Relaxed structures from a DFT study of interstitial H in amorphous Sn-Zn oxide (Sn:Zn = 1:2)

They can include metastable forms and reference structures, such as a clean host or a free molecule. Learned potentials proposed many of the starting structures, and made any amorphous part.

A periodic cell (HO88Sn22Zn44, charge +1), relaxed in r2SCAN:
155
Lattice="12.6214 0 0 0 12.6214 0 0 0 12.6214" pbc="T T T"
Zn 8.176 5.672 0.149
Sn 7.506 2.366 0.17
Zn 11.937 2.094 0.296
O 3.74 3.399 0.378
O 1.197 5.398 0.55
Zn 1.8 3.556 0.624
O 11.688 6.934 0.612
Sn 4.89 8.823 0.634
Zn 10.81 8.678 0.712
Zn 10.043 0.095 0.849
Zn 5.215 0.442 0.845
O 3.237 9.848 0.897
O 11.109 3.693 0.964
O 9.268 10.972 0.953
O 8.198 4.057 1.076
O 7.558 7.166 1.136
O 4.462 6.931 1.224
Zn 1.455 9.073 1.238
Zn 0.34 11.676 1.391
O 8.912 1.573 1.477
Zn 12.07 5.281 1.603
Zn 2.621 6.335 1.568
O 11.726 0.565 1.702
O 6.042 2.188 1.735
O 12.274 9.791 1.811
Sn 4.616 3.57 2.176
O 1 2.776 2.263
Sn 9.649 3.351 2.32
O 5.763 8.957 2.449
O 4.718 12.233 2.447
O 10.01 8.474 2.498
O 1.759 7.723 2.619
O 3.094 4.836 2.658
Zn 8.817 6.999 2.708
O 5.952 4.924 2.751
Sn 5.704 6.936 2.85
Zn 8.936 10.847 2.768
O 1.407 12.5 2.815
O 9.941 5.351 3.136
Zn 7.127 1.427 3.217
Zn 3.277 0.514 3.269
Zn 5.088 10.585 3.3
Sn 12.578 1.316 3.387
O 7.736 12.133 3.431
O 0.18 5.206 3.484
O 3.689 2.46 3.615
Sn 11.601 9.036 3.607
O 10.907 2.476 3.733
O 8.257 3.044 3.842
Sn 1.805 3.841 3.803
O 7.355 6.817 4.017
O 3.28 10.106 4.144
O 4.283 7.083 4.283
Sn 2.555 8.294 4.349
O 10.151 10.402 4.332
Zn 1.487 11.216 4.331
Zn 7.121 4.559 4.374
Sn 11.271 5.649 4.605
O 0.67 9.452 4.553
O 1.026 2.285 4.811
H 9.6 9.84 4.943
O 11.08 7.613 5.015
O 12.446 0 5.066
O 6.263 1.249 5.08
Zn 9.543 2.191 5.105
O 5.803 10.764 5.125
O 2.824 12.536 5.165
Zn 4.65 2.304 5.449
Sn 7.199 12.138 5.353
O 5.475 4.167 5.492
O 2.249 4.763 5.48
Zn 3.946 5.636 5.563
O 9.197 0.318 5.721
Zn 10.823 11.805 5.747
Zn 4.002 11.092 5.815
Zn 7.468 7.344 5.867
Sn 1.48 0.95 6.319
O 7.812 5.35 6.258
O 2.685 7.902 6.262
O 8.801 8.82 6.27
O 11.065 4.987 6.386
O 3.135 2.195 6.763
O 9.51 2.788 6.949
O 11.229 10.305 6.919
Zn 1.708 3.737 7.035
Sn 10.62 8.385 7.138
O 7.553 11.521 7.246
O 6.341 8.165 7.254
Zn 4.389 8.413 7.348
Sn 6.171 4.556 7.382
O 0.495 2.271 7.471
Sn 9.378 4.735 7.54
O 4.489 5.662 7.497
O 3.933 10.312 7.527
O 1.425 11.961 7.495
Zn 8.873 0.935 7.552
O 12.353 7.591 7.645
Zn 1.521 8.336 7.752
Sn 7.634 9.58 7.877
Zn 11.353 2.468 8.022
O 5.789 2.789 8.136
O 9.715 6.672 8.174
Zn 12.511 10.93 8.182
O 1.461 5.102 8.344
Zn 4.1 1.944 8.43
Zn 12.25 5.814 8.557
O 10.541 0.819 8.712
O 7.739 4.516 8.759
O 3.237 7.766 8.828
O 4.423 0.104 8.943
O 9.44 9.083 8.89
Sn 2.874 11.349 8.881
Zn 6.316 12.278 8.871
O 10.864 4.18 8.965
O 1.378 9.838 9.045
Sn 3.139 5.792 9.122
O 7.748 1.016 9.157
O 6.654 10.409 9.377
Zn 7.057 2.821 9.668
O 1.709 0.133 10.03
O 3.423 2.893 10.048
O 11.731 10.941 10.017
O 4.798 5.37 10.16
O 11.678 6.775 10.244
Sn 9.595 7.242 10.171
Sn 9.467 0.738 10.364
Zn 10.005 10.254 10.415
Zn 5.96 6.756 10.509
Zn 9.941 4.006 10.643
O 7.589 7.602 10.56
Zn 5.407 9.843 10.582
O 3.536 10.408 10.597
Zn 2.87 8.368 10.685
O 2.111 6.362 10.774
Zn 0.505 9.905 10.854
O 8.796 11.612 10.877
Zn 12.569 12.51 10.911
Sn 2.576 1.517 11.136
O 8.954 2.482 11.2
Zn 4.62 3.859 11.339
O 9.346 5.628 11.315
O 4.763 8.123 11.348
O 6.448 3.356 11.43
O 11.021 0.734 11.727
Sn 0.391 6.649 11.746
O 9.78 8.706 11.674
O 0.98 2.337 11.951
O 1.188 8.506 11.959
Zn 7.862 8.539 12.325
O 0.914 11.335 12.251
Zn 2.889 11.283 12.267
O 3.584 0.441 12.413
O 6.803 0.513 12.363
O 6.434 9.918 12.417
Zn 7.685 11.446 12.482

A periodic cell (HO88Sn22Zn44, charge +1), relaxed in HSE06:
155
Lattice="12.6214 0 0 0 12.6214 0 0 0 12.6214" pbc="T T T"
Zn 8.194 5.66 0.149
Sn 7.507 2.37 0.182
Zn 11.944 2.095 0.307
O 3.756 3.403 0.397
O 1.21 5.398 0.527
Zn 1.817 3.553 0.63
O 11.711 6.919 0.601
Sn 4.898 8.813 0.634
Zn 10.818 8.644 0.713
Zn 10.042 0.112 0.847
Zn 5.202 0.467 0.846
O 3.252 9.833 0.877
O 11.107 3.687 0.983
O 9.256 10.996 0.973
O 8.204 4.051 1.082
O 7.576 7.161 1.123
O 4.475 6.932 1.229
Zn 1.462 9.066 1.232
Zn 0.326 11.673 1.396
O 8.915 1.589 1.475
Zn 12.091 5.267 1.595
Zn 2.629 6.326 1.577
O 11.727 0.568 1.71
O 6.045 2.206 1.745
O 12.282 9.784 1.819
Sn 4.614 3.573 2.187
O 0.995 2.78 2.27
Sn 9.65 3.348 2.326
O 5.755 8.948 2.444
O 4.71 12.239 2.442
O 10.04 8.447 2.501
O 1.78 7.725 2.62
O 3.08 4.818 2.657
Zn 8.807 7.002 2.706
O 5.93 4.932 2.763
Zn 8.931 10.875 2.783
O 1.394 12.505 2.819
Sn 5.688 6.938 2.86
O 9.935 5.345 3.145
Zn 7.12 1.44 3.233
Zn 3.268 0.514 3.271
Zn 5.082 10.589 3.294
Sn 12.578 1.317 3.387
O 0.172 5.199 3.494
O 7.745 12.155 3.462
O 3.695 2.465 3.613
Sn 11.604 9.037 3.602
O 10.903 2.458 3.724
O 8.263 3.052 3.842
Sn 1.795 3.838 3.803
O 7.337 6.826 4.011
O 3.275 10.103 4.142
O 4.27 7.082 4.277
Sn 2.556 8.302 4.342
O 10.155 10.389 4.326
Zn 1.48 11.22 4.332
Zn 7.119 4.564 4.374
O 0.67 9.449 4.532
Sn 11.263 5.667 4.59
O 1.036 2.275 4.798
H 9.613 9.828 4.936
O 11.103 7.619 5.005
O 12.437 0.013 5.064
O 6.266 1.254 5.104
Zn 9.546 2.188 5.105
O 5.799 10.793 5.114
O 2.807 12.536 5.167
Zn 4.643 2.313 5.45
Sn 7.193 12.151 5.365
O 5.482 4.169 5.504
O 2.256 4.744 5.473
Zn 3.942 5.639 5.574
O 9.189 0.319 5.744
Zn 10.819 11.8 5.744
Zn 4.001 11.1 5.806
Zn 7.47 7.346 5.867
O 2.677 7.897 6.241
Sn 1.477 0.952 6.314
O 7.803 5.358 6.271
O 8.816 8.808 6.28
O 11.026 5.01 6.356
O 3.13 2.179 6.769
O 9.514 2.808 6.943
O 11.229 10.297 6.921
Zn 1.716 3.729 7.036
O 6.345 8.189 7.241
Sn 10.619 8.389 7.15
O 7.541 11.494 7.231
Zn 4.385 8.428 7.34
O 0.485 2.27 7.444
Sn 6.176 4.55 7.38
Sn 9.377 4.747 7.534
O 4.507 5.657 7.508
O 3.901 10.313 7.512
O 1.422 11.985 7.505
Zn 8.883 0.972 7.562
O 12.341 7.597 7.65
Zn 1.52 8.339 7.736
Sn 7.641 9.574 7.872
Zn 11.354 2.482 8.024
O 5.78 2.803 8.147
O 9.72 6.674 8.187
Zn 12.511 10.938 8.186
O 1.482 5.097 8.347
Zn 4.102 1.93 8.437
Zn 12.262 5.822 8.573
O 10.533 0.847 8.736
O 7.743 4.505 8.739
O 3.24 7.762 8.814
O 4.421 0.082 8.922
O 9.432 9.079 8.883
Sn 2.869 11.349 8.871
Zn 6.321 12.26 8.862
O 10.858 4.193 8.951
O 1.382 9.844 9.032
Sn 3.145 5.803 9.118
O 7.748 1.007 9.159
O 6.659 10.39 9.368
Zn 7.055 2.817 9.672
O 1.708 0.119 10.036
O 11.729 10.936 10.019
O 3.426 2.853 10.068
O 4.771 5.372 10.175
Sn 9.6 7.235 10.174
O 11.681 6.769 10.259
Sn 9.458 0.745 10.372
Zn 9.998 10.252 10.411
Zn 5.947 6.756 10.514
Zn 9.929 4.005 10.626
O 7.599 7.573 10.556
Zn 5.409 9.852 10.59
O 3.534 10.408 10.577
O 2.096 6.378 10.746
Zn 2.878 8.367 10.675
Zn 0.523 9.916 10.845
O 8.808 11.624 10.889
Zn 12.554 12.5 10.919
Sn 2.561 1.496 11.138
O 8.945 2.48 11.198
Zn 4.621 3.838 11.339
O 9.358 5.628 11.309
O 6.452 3.346 11.44
O 4.766 8.127 11.354
O 11.013 0.748 11.726
Sn 0.402 6.654 11.742
O 9.788 8.695 11.663
O 0.993 2.328 11.964
O 1.186 8.505 11.953
Zn 7.862 8.523 12.311
O 0.914 11.335 12.257
Zn 2.889 11.273 12.255
O 3.585 0.434 12.394
O 6.812 0.524 12.39
O 6.435 9.906 12.42
Zn 7.681 11.447 12.486

A periodic cell (HO88Sn22Zn44, charge +1), relaxed in r2SCAN:
155
Lattice="12.6214 0 0 0 12.6214 0 0 0 12.6214" pbc="T T T"
Sn 7.502 2.405 0.176
Zn 8.208 5.711 0.163
Zn 11.931 2.068 0.282
O 3.731 3.464 0.372
Zn 1.787 3.542 0.614
O 1.211 5.392 0.567
O 11.663 6.842 0.557
Sn 4.899 8.825 0.625
Zn 10.897 8.595 0.7
Zn 5.196 0.484 0.83
O 3.262 9.871 0.885
Zn 9.983 0.143 1.032
O 11.112 3.671 0.967
O 9.066 11.126 1.046
O 8.231 4.08 1.074
O 4.492 6.926 1.211
O 7.577 7.199 1.151
Zn 1.531 9.034 1.2
Zn 0.264 11.617 1.414
Zn 2.649 6.329 1.543
Zn 12.089 5.256 1.611
O 11.731 0.591 1.699
O 8.767 1.592 1.685
O 6.016 2.259 1.706
O 12.365 9.665 1.709
Sn 4.592 3.625 2.171
O 1.012 2.788 2.267
Sn 9.675 3.411 2.349
O 4.782 12.245 2.439
O 10.03 8.542 2.501
O 5.745 8.974 2.45
O 1.831 7.717 2.613
O 3.102 4.876 2.705
Zn 8.835 7.057 2.725
O 5.963 4.947 2.756
Sn 5.726 6.961 2.845
Zn 9.2 10.439 2.751
O 1.395 12.476 2.8
O 9.993 5.426 3.097
Zn 3.289 0.489 3.24
Zn 7.123 1.802 3.239
Zn 5.051 10.577 3.326
Sn 12.594 1.309 3.399
O 0.182 5.238 3.493
O 3.717 2.45 3.59
Sn 11.701 9.142 3.6
O 10.912 2.474 3.728
Sn 1.785 3.875 3.807
O 10.822 10.874 3.8
O 8.326 3.226 3.918
O 7.371 6.84 4.04
O 3.288 10.122 4.154
O 4.338 7.098 4.305
O 8.098 10.518 4.305
Zn 1.471 11.228 4.346
Zn 7.128 4.69 4.412
Sn 2.595 8.3 4.354
Sn 11.281 5.74 4.603
O 0.773 9.417 4.587
O 1.013 2.342 4.818
O 6.404 1.184 4.901
O 11.067 7.7 4.988
H 8.407 9.856 4.968
O 12.497 0.086 5.137
Zn 9.592 2.232 5.131
O 2.793 12.583 5.139
O 5.645 10.983 5.151
Zn 4.658 2.297 5.39
Sn 7.257 12.047 5.387
O 5.498 4.126 5.492
O 2.259 4.785 5.484
Zn 10.812 11.729 5.526
O 9.162 0.322 5.622
Zn 3.951 5.652 5.566
Zn 7.413 7.348 5.921
Zn 3.891 11.152 5.87
Sn 1.454 0.979 6.318
O 11.022 5.004 6.347
O 7.78 5.379 6.303
O 2.712 7.878 6.268
O 8.735 8.788 6.341
O 3.157 2.195 6.736
O 11.193 10.332 6.856
O 9.516 2.772 6.972
Zn 1.714 3.756 7.027
Sn 10.606 8.418 7.093
O 6.302 8.192 7.304
O 7.585 11.523 7.299
Sn 6.161 4.526 7.397
Zn 4.361 8.432 7.367
Zn 8.913 0.878 7.538
O 0.513 2.302 7.505
Sn 9.373 4.737 7.549
O 4.484 5.633 7.49
O 1.42 11.985 7.497
O 12.335 7.601 7.6
O 3.891 10.318 7.551
Zn 1.508 8.338 7.727
Sn 7.631 9.569 7.962
Zn 11.363 2.462 8.052
O 5.799 2.74 8.116
Zn 12.473 10.952 8.142
O 9.72 6.675 8.175
O 1.451 5.127 8.33
Zn 4.086 1.938 8.415
Zn 12.239 5.839 8.534
O 10.536 0.819 8.736
O 7.737 4.487 8.766
O 3.206 7.756 8.839
O 9.462 9.095 8.915
Sn 2.834 11.356 8.896
Zn 6.305 12.304 8.899
O 4.4 0.108 8.973
O 10.855 4.185 8.967
O 1.34 9.842 9.013
Sn 3.141 5.779 9.117
O 7.764 1.02 9.163
O 6.616 10.434 9.407
Zn 7.046 2.8 9.67
O 1.677 0.134 10.044
O 3.427 2.909 10.037
O 11.725 10.944 10.002
O 4.83 5.375 10.125
O 11.696 6.789 10.229
Sn 9.614 7.26 10.165
Sn 9.458 0.724 10.392
Zn 5.976 6.775 10.487
O 7.602 7.639 10.542
Zn 10.015 10.266 10.454
Zn 9.912 4.007 10.637
Zn 5.351 9.856 10.582
O 3.487 10.411 10.61
Zn 2.865 8.346 10.689
O 2.147 6.281 10.803
Zn 0.505 9.898 10.836
O 8.761 11.595 10.874
Zn 12.539 12.494 10.942
Sn 2.558 1.533 11.11
O 8.975 2.472 11.262
Zn 4.624 3.886 11.332
O 9.335 5.641 11.298
O 4.756 8.118 11.338
O 6.458 3.389 11.421
Sn 0.41 6.606 11.725
O 9.797 8.71 11.706
O 10.984 0.7 11.77
O 0.963 2.356 11.927
O 1.202 8.47 11.915
O 6.777 0.577 12.335
Zn 7.871 8.572 12.316
O 0.886 11.319 12.262
Zn 2.855 11.312 12.276
O 3.551 0.476 12.422
O 6.418 9.92 12.4
Zn 7.61 11.484 12.46

A periodic cell (HO88Sn22Zn44, charge +1), relaxed in HSE06:
155
Lattice="12.6214 0 0 0 12.6214 0 0 0 12.6214" pbc="T T T"
Sn 7.502 2.41 0.181
Zn 8.224 5.699 0.16
Zn 11.935 2.069 0.296
O 3.742 3.467 0.39
O 1.219 5.395 0.544
Zn 1.801 3.542 0.619
O 11.683 6.84 0.555
Sn 4.905 8.816 0.627
Zn 10.897 8.577 0.707
Zn 5.185 0.509 0.824
O 3.273 9.855 0.863
Zn 9.976 0.16 1.044
O 11.107 3.668 0.986
O 8.238 4.073 1.075
O 7.595 7.194 1.136
O 9.051 11.151 1.08
O 4.504 6.927 1.215
Zn 1.533 9.032 1.198
Zn 0.255 11.62 1.421
Zn 12.103 5.247 1.602
Zn 2.655 6.319 1.552
O 11.729 0.595 1.711
O 8.765 1.61 1.688
O 6.018 2.279 1.707
O 12.368 9.662 1.722
Sn 4.59 3.626 2.181
O 1.003 2.796 2.273
Sn 9.675 3.413 2.355
O 5.738 8.961 2.447
O 4.763 12.248 2.42
O 10.04 8.538 2.511
O 1.853 7.72 2.613
O 3.086 4.855 2.702
Zn 8.822 7.062 2.721
O 5.939 4.955 2.766
Zn 9.204 10.427 2.766
O 1.382 12.486 2.805
Sn 5.707 6.961 2.856
O 9.987 5.428 3.101
Zn 3.282 0.492 3.241
Zn 7.132 1.804 3.232
Zn 5.048 10.586 3.312
Sn 12.593 1.313 3.401
O 0.171 5.237 3.502
O 3.729 2.451 3.587
Sn 11.703 9.145 3.601
O 10.908 2.463 3.721
Sn 1.768 3.88 3.807
O 10.827 10.864 3.812
O 8.33 3.234 3.914
O 7.352 6.843 4.033
O 3.29 10.119 4.15
O 4.321 7.096 4.299
Sn 2.596 8.309 4.346
O 8.115 10.528 4.333
Zn 1.472 11.232 4.344
Zn 7.125 4.694 4.411
Sn 11.27 5.757 4.588
O 0.778 9.414 4.564
O 1.028 2.334 4.803
O 6.43 1.17 4.894
O 11.092 7.706 4.98
H 8.419 9.866 4.992
O 12.493 0.103 5.135
Zn 9.587 2.229 5.128
O 5.653 11.004 5.128
O 2.782 12.58 5.141
Zn 4.652 2.308 5.388
Sn 7.264 12.046 5.397
O 5.506 4.124 5.502
O 2.262 4.769 5.476
Zn 10.817 11.725 5.533
Zn 3.94 5.66 5.582
O 9.158 0.32 5.651
Zn 7.419 7.349 5.92
Zn 3.906 11.158 5.856
O 2.706 7.874 6.247
Sn 1.453 0.979 6.31
O 10.982 5.028 6.316
O 7.772 5.384 6.313
O 8.749 8.779 6.351
O 3.153 2.18 6.74
O 11.196 10.32 6.866
O 9.522 2.793 6.965
Zn 1.724 3.746 7.027
Sn 10.606 8.419 7.104
O 6.307 8.211 7.292
O 7.562 11.493 7.291
Sn 6.166 4.519 7.392
Zn 4.359 8.446 7.359
O 0.505 2.299 7.476
Sn 9.373 4.749 7.543
O 4.501 5.625 7.502
O 3.865 10.32 7.534
O 1.419 12.006 7.505
Zn 8.921 0.919 7.551
O 12.324 7.605 7.607
Zn 1.508 8.342 7.712
Sn 7.636 9.56 7.958
Zn 11.366 2.476 8.054
O 5.793 2.75 8.12
Zn 12.476 10.96 8.149
O 9.723 6.676 8.187
O 1.472 5.12 8.332
Zn 4.09 1.924 8.42
Zn 12.252 5.845 8.552
O 7.74 4.475 8.745
O 10.528 0.849 8.764
O 3.212 7.753 8.826
O 4.401 0.086 8.949
O 9.451 9.086 8.91
Sn 2.832 11.357 8.884
Zn 6.311 12.278 8.886
O 10.85 4.197 8.953
O 1.346 9.848 9.003
Sn 3.144 5.792 9.114
O 7.764 1.008 9.166
O 6.627 10.41 9.405
Zn 7.045 2.794 9.668
O 1.675 0.12 10.048
O 11.723 10.941 10.006
O 3.428 2.869 10.053
O 4.798 5.377 10.144
O 11.696 6.783 10.244
Sn 9.617 7.253 10.168
Sn 9.449 0.729 10.404
Zn 10.007 10.262 10.446
Zn 5.96 6.775 10.495
O 7.609 7.606 10.541
Zn 9.902 4.006 10.621
Zn 5.354 9.867 10.595
O 3.486 10.413 10.59
Zn 2.871 8.347 10.68
O 2.124 6.305 10.773
Zn 0.523 9.912 10.829
O 8.775 11.606 10.892
Zn 12.522 12.487 10.952
Sn 2.54 1.513 11.11
O 8.966 2.47 11.259
Zn 4.621 3.862 11.331
O 9.348 5.641 11.291
O 4.758 8.122 11.346
O 6.458 3.377 11.425
Sn 0.415 6.619 11.725
O 9.804 8.699 11.695
O 10.973 0.714 11.775
O 0.973 2.345 11.939
O 1.199 8.474 11.912
Zn 7.869 8.554 12.3
O 0.886 11.323 12.268
Zn 2.856 11.303 12.264
O 3.553 0.47 12.396
O 6.792 0.585 12.361
O 6.417 9.908 12.406
Zn 7.611 11.482 12.473

A periodic cell (HO88Sn22Zn44, charge +1), relaxed in r2SCAN:
155
Lattice="12.6214 0 0 0 12.6214 0 0 0 12.6214" pbc="T T T"
Sn 7.508 2.365 0.179
Zn 8.184 5.682 0.207
Zn 11.935 2.12 0.302
O 3.739 3.426 0.38
O 11.665 6.889 0.523
Zn 1.8 3.556 0.62
O 1.199 5.397 0.572
Sn 4.896 8.816 0.635
Zn 10.885 8.672 0.736
Zn 10.074 0.097 0.834
Zn 5.219 0.437 0.837
O 3.244 9.842 0.867
O 11.104 3.712 0.986
O 9.251 11.002 0.962
O 8.185 4.054 1.099
O 4.485 6.911 1.203
O 7.562 7.185 1.164
Zn 1.486 9.044 1.215
Zn 0.338 11.655 1.389
O 8.938 1.58 1.451
Zn 2.647 6.321 1.55
Zn 12.064 5.303 1.609
O 11.762 0.581 1.673
O 6.035 2.186 1.736
O 12.337 9.759 1.746
Sn 4.609 3.567 2.183
O 0.991 2.804 2.26
Sn 9.647 3.345 2.333
O 4.714 12.216 2.428
O 10.115 8.376 2.497
O 5.746 8.944 2.454
O 1.819 7.714 2.602
O 3.105 4.848 2.686
Zn 8.812 7.04 2.747
O 5.95 4.92 2.758
Zn 9.063 11.033 2.82
O 1.418 12.495 2.808
Sn 5.692 6.929 2.853
Zn 7.067 1.429 3.246
O 9.895 5.345 3.2
Zn 3.287 0.509 3.26
Zn 5.112 10.585 3.302
Sn 12.598 1.312 3.379
O 7.67 12.157 3.406
O 0.136 5.242 3.507
O 3.69 2.45 3.608
Sn 11.592 9.168 3.599
O 10.9 2.43 3.719
O 8.242 3.021 3.846
Sn 1.771 3.881 3.799
O 7.337 6.811 4.03
O 10.469 10.716 4.034
O 3.304 10.106 4.15
O 4.297 7.09 4.31
Zn 1.512 11.22 4.334
Zn 7.118 4.546 4.373
Sn 2.553 8.302 4.351
O 0.71 9.448 4.536
Sn 11.236 5.749 4.624
O 1.028 2.32 4.804
O 11.084 7.714 5.043
O 12.514 0.048 5.096
O 6.24 1.214 5.114
Zn 9.528 2.102 5.055
O 5.82 10.713 5.137
O 2.855 12.547 5.166
Sn 7.202 12.101 5.344
Zn 4.631 2.27 5.44
O 5.465 4.143 5.485
O 2.228 4.795 5.478
Zn 3.948 5.616 5.546
Zn 10.834 11.787 5.593
O 9.171 0.268 5.697
Zn 4.015 11.085 5.815
Zn 7.365 7.355 5.85
Sn 1.48 0.958 6.3
O 7.788 5.327 6.284
O 2.656 7.911 6.272
O 11.004 5.126 6.435
O 8.746 8.7 6.395
O 3.127 2.208 6.758
O 9.576 2.688 6.903
O 11.233 10.41 6.911
Zn 1.719 3.74 7.022
Sn 10.653 8.527 7.032
O 6.319 8.118 7.33
O 7.556 11.493 7.255
Sn 6.137 4.501 7.383
Zn 4.352 8.404 7.364
Zn 8.907 0.822 7.545
O 0.512 2.278 7.478
Sn 9.347 4.579 7.499
O 4.466 5.623 7.491
O 3.958 10.311 7.535
O 1.448 11.979 7.494
O 12.26 7.6 7.675
Zn 1.478 8.327 7.753
Sn 7.627 9.565 7.917
Zn 11.378 2.406 8.041
O 5.763 2.739 8.139
H 8.522 6.844 8.141
Zn 12.513 11.01 8.195
O 1.454 5.114 8.324
O 9.44 6.565 8.293
Zn 4.065 1.925 8.431
Zn 12.243 5.771 8.498
O 10.55 0.78 8.725
O 7.73 4.415 8.739
O 3.194 7.743 8.836
O 10.833 4.161 8.935
O 9.5 9.021 8.918
Sn 2.876 11.346 8.875
Zn 6.314 12.272 8.863
O 4.424 0.097 8.951
O 1.365 9.843 9.02
O 7.763 0.99 9.139
Sn 3.146 5.765 9.124
O 6.667 10.409 9.408
Zn 7.023 2.759 9.679
O 1.712 0.143 10.024
O 3.415 2.916 10.042
O 11.744 10.953 10.024
O 4.835 5.377 10.143
O 11.675 6.726 10.207
Sn 9.662 7.272 10.32
Sn 9.462 0.734 10.372
Zn 10.019 10.27 10.409
Zn 5.985 6.768 10.536
Zn 9.897 4.014 10.618
O 7.629 7.607 10.607
Zn 5.4 9.867 10.605
O 3.528 10.406 10.591
Zn 2.884 8.355 10.687
O 2.142 6.275 10.799
Zn 0.527 9.911 10.847
O 8.793 11.604 10.876
Zn 12.578 12.521 10.927
Sn 2.572 1.532 11.129
O 8.939 2.482 11.187
Zn 4.623 3.878 11.341
O 4.773 8.124 11.342
O 6.439 3.338 11.432
O 9.362 5.617 11.373
O 11.027 0.757 11.716
Sn 0.414 6.608 11.721
O 9.805 8.755 11.735
O 0.975 2.353 11.94
O 1.207 8.473 11.912
O 0.928 11.336 12.239
O 6.798 0.52 12.347
Zn 2.897 11.298 12.265
O 3.585 0.459 12.405
Zn 7.875 8.579 12.384
O 6.427 9.931 12.428
Zn 7.692 11.463 12.508

A periodic cell (HO88Sn22Zn44, charge +1), relaxed in HSE06:
155
Lattice="12.6214 0 0 0 12.6214 0 0 0 12.6214" pbc="T T T"
Sn 7.507 2.368 0.188
Zn 8.204 5.669 0.203
Zn 11.938 2.121 0.312
O 3.753 3.429 0.4
O 11.685 6.883 0.52
Zn 1.814 3.557 0.627
O 1.21 5.402 0.55
Sn 4.904 8.809 0.637
Zn 10.89 8.651 0.742
Zn 10.071 0.114 0.835
Zn 5.208 0.461 0.838
O 3.259 9.829 0.85
O 11.099 3.708 1.004
O 9.244 11.024 0.974
O 8.189 4.048 1.103
O 7.58 7.179 1.149
O 4.497 6.915 1.21
Zn 1.492 9.044 1.214
O 8.938 1.596 1.449
Zn 0.327 11.658 1.392
Zn 12.08 5.291 1.602
Zn 2.654 6.314 1.562
O 11.762 0.586 1.682
O 6.037 2.202 1.744
O 12.342 9.758 1.755
Sn 4.606 3.567 2.195
O 0.982 2.814 2.268
Sn 9.645 3.343 2.338
O 5.742 8.934 2.45
O 4.713 12.223 2.427
O 10.136 8.36 2.509
O 1.839 7.72 2.605
O 3.088 4.829 2.685
Zn 8.801 7.046 2.74
O 5.925 4.928 2.769
Zn 9.056 11.032 2.828
O 1.407 12.504 2.81
Sn 5.676 6.931 2.865
O 9.89 5.346 3.203
Zn 3.281 0.508 3.26
Zn 7.061 1.431 3.257
Zn 5.113 10.589 3.298
Sn 12.598 1.317 3.379
O 7.684 12.169 3.434
O 0.125 5.245 3.519
O 3.699 2.45 3.605
Sn 11.595 9.174 3.596
O 10.897 2.418 3.71
O 8.247 3.026 3.845
Sn 1.755 3.885 3.802
O 7.321 6.819 4.023
O 10.469 10.705 4.035
O 3.303 10.103 4.147
O 4.282 7.088 4.304
Sn 2.554 8.312 4.344
Zn 1.51 11.225 4.33
Zn 7.112 4.547 4.369
O 0.712 9.447 4.514
Sn 11.223 5.77 4.608
O 1.039 2.313 4.791
O 11.108 7.725 5.039
O 12.507 0.064 5.092
O 6.246 1.213 5.133
Zn 9.531 2.101 5.054
O 5.819 10.741 5.128
O 2.839 12.546 5.167
Zn 4.625 2.274 5.439
Sn 7.202 12.11 5.355
O 5.468 4.141 5.494
O 2.231 4.779 5.472
Zn 3.941 5.618 5.557
Zn 10.83 11.784 5.589
O 9.165 0.272 5.718
Zn 4.017 11.093 5.805
Zn 7.381 7.349 5.852
Sn 1.476 0.959 6.292
O 7.777 5.329 6.292
O 2.65 7.908 6.252
O 10.958 5.15 6.4
O 8.767 8.685 6.405
O 3.122 2.19 6.764
O 9.578 2.71 6.897
O 11.241 10.402 6.91
Zn 1.726 3.73 7.023
Sn 10.662 8.532 7.028
O 7.552 11.462 7.24
O 6.332 8.137 7.32
O 0.501 2.276 7.449
Sn 6.139 4.491 7.378
Zn 4.357 8.418 7.358
Sn 9.343 4.591 7.489
O 4.484 5.616 7.503
O 3.928 10.311 7.519
O 1.449 12.002 7.503
Zn 8.915 0.861 7.553
O 12.25 7.601 7.678
Zn 1.48 8.332 7.738
Sn 7.641 9.555 7.911
Zn 11.378 2.424 8.039
O 5.752 2.75 8.149
H 8.512 6.835 8.178
Zn 12.518 11.017 8.197
O 1.475 5.107 8.329
O 9.425 6.553 8.32
Zn 4.066 1.909 8.437
Zn 12.258 5.779 8.524
O 10.543 0.812 8.746
O 7.73 4.398 8.716
O 3.202 7.741 8.823
O 4.425 0.073 8.93
O 10.828 4.177 8.918
O 9.496 9.012 8.91
Sn 2.874 11.346 8.865
Zn 6.322 12.249 8.851
O 1.371 9.848 9.008
O 7.762 0.98 9.14
Sn 3.15 5.779 9.119
O 6.675 10.385 9.396
Zn 7.02 2.753 9.68
O 1.712 0.129 10.031
O 11.743 10.949 10.023
O 3.417 2.872 10.063
O 4.802 5.379 10.163
O 11.679 6.731 10.223
Sn 9.667 7.267 10.323
Sn 9.455 0.74 10.379
Zn 10.014 10.265 10.404
Zn 5.97 6.766 10.544
Zn 9.883 4.013 10.598
O 7.638 7.574 10.603
Zn 5.405 9.871 10.61
O 3.528 10.404 10.571
Zn 2.89 8.355 10.679
O 2.118 6.301 10.766
Zn 0.544 9.924 10.838
O 8.806 11.615 10.882
Zn 12.562 12.512 10.933
Sn 2.556 1.51 11.135
O 8.931 2.479 11.183
Zn 4.621 3.853 11.341
O 6.442 3.327 11.44
O 9.382 5.617 11.369
O 4.775 8.127 11.35
O 11.018 0.769 11.715
Sn 0.421 6.623 11.722
O 9.813 8.745 11.726
O 1.206 8.477 11.91
O 0.987 2.344 11.955
O 0.927 11.339 12.244
Zn 2.897 11.287 12.25
O 3.584 0.45 12.389
O 6.808 0.529 12.372
Zn 7.875 8.561 12.368
O 6.428 9.917 12.43
Zn 7.689 11.463 12.509
